Relaxed structures: F-43m InSb(110) on I-4 BAsO4(100)

1 cell of InSb(110) on 1 of BAsO4(100), with [1-10] along [010]; the film is strained by +4.2% and −3.6% in the plane and −0.9% along its normal. The learned potential PET-MAD placed the film on the substrate, for up to three pairs of terminations. DFT then relaxed up to 6 Å on each side of the interface, with the rest of the substrate held and the rest of the film rigid, and the same atoms of each slab alone.

The interface (9 As, 9 B, 10 In, 36 O and 10 Sb atoms), relaxed in r2SCAN+rVV10:
74
Lattice="4.4472 0 0 0 6.8046 0 0 0 56" pbc="T T F"
O 2.957 4.058 6.545
O 0.923 5.933 7.237
As 2.28 4.945 7.684
B 0.138 6.535 8.18
O 3.295 6.198 8.429
O 0.7 0.785 8.889
O 1.547 4.258 9.084
O 3.2 2.603 9.365
As 4.418 1.728 10.116
B 2.213 3.441 10.068
O 1.208 2.638 10.799
O 2.947 4.206 11.092
O 3.715 0.8 11.334
O 0.993 6.006 11.6
B 0 0 12.326
As 2.224 5.103 12.326
O 3.455 6.006 13.06
O 0.734 0.798 13.318
O 1.49 4.2 13.558
O 3.216 2.604 13.816
As 0 1.701 14.55
B 2.224 3.402 14.55
O 1.232 2.604 15.283
O 2.957 4.2 15.542
O 3.714 0.798 15.781
O 0.992 6.006 16.04
B 0 0 16.773
As 2.224 5.103 16.773
O 3.455 6.006 17.507
O 0.734 0.798 17.765
O 1.49 4.2 18.005
O 3.216 2.604 18.264
As 0 1.701 18.997
B 2.224 3.402 18.997
O 1.232 2.604 19.731
O 2.957 4.2 19.989
O 3.714 0.798 20.229
O 0.992 6.006 20.487
As 2.216 5.098 21.214
B 4.439 6.798 21.217
O 3.444 5.998 21.941
O 0.715 0.791 22.221
O 1.472 4.192 22.425
O 3.202 2.61 22.739
As 0 1.719 23.434
B 2.2 3.431 23.462
O 1.208 2.616 24.176
O 2.877 4.267 24.417
O 3.732 0.8 24.683
O 1.219 6.326 25.122
B 4.369 6.623 25.439
As 2.2 5.033 25.799
O 3.615 5.865 26.297
O 1.48 4.163 26.95
Sb 4.2 1.588 28.344
In 1.961 3.123 29.008
In 4.127 0.125 30.759
Sb 1.909 5.199 30.88
Sb 4.121 1.738 33.117
In 1.899 3.467 33.117
In 4.123 0.065 35.403
Sb 1.898 5.14 35.404
Sb 4.121 1.738 37.69
In 1.899 3.467 37.69
In 4.123 0.065 39.976
Sb 1.898 5.14 39.976
Sb 4.121 1.738 42.263
In 1.899 3.467 42.262
In 4.123 0.065 44.549
Sb 1.898 5.14 44.549
Sb 4.126 1.787 46.805
In 1.905 3.522 46.896
In 4.119 6.394 48.521
Sb 1.895 4.957 49.364

The strained slab of F-43m InSb(110) alone (10 In and 10 Sb atoms), relaxed in r2SCAN+rVV10:
20
Lattice="4.4472 0 0 0 6.8046 0 0 0 34.56" pbc="T T F"
Sb 3.979 1.631 6.731
In 1.756 3.07 7.588
In 3.984 0.211 9.197
Sb 1.76 5.274 9.309
Sb 3.982 1.815 11.562
In 1.76 3.545 11.562
In 3.984 0.142 13.848
Sb 1.759 5.217 13.849
Sb 3.982 1.815 16.135
In 1.76 3.545 16.135
In 3.984 0.142 18.421
Sb 1.759 5.217 18.421
Sb 3.982 1.815 20.708
In 1.76 3.545 20.707
In 3.984 0.142 22.994
Sb 1.759 5.217 22.994
Sb 3.987 1.865 25.25
In 1.765 3.6 25.341
In 3.98 6.471 26.966
Sb 1.756 5.034 27.809
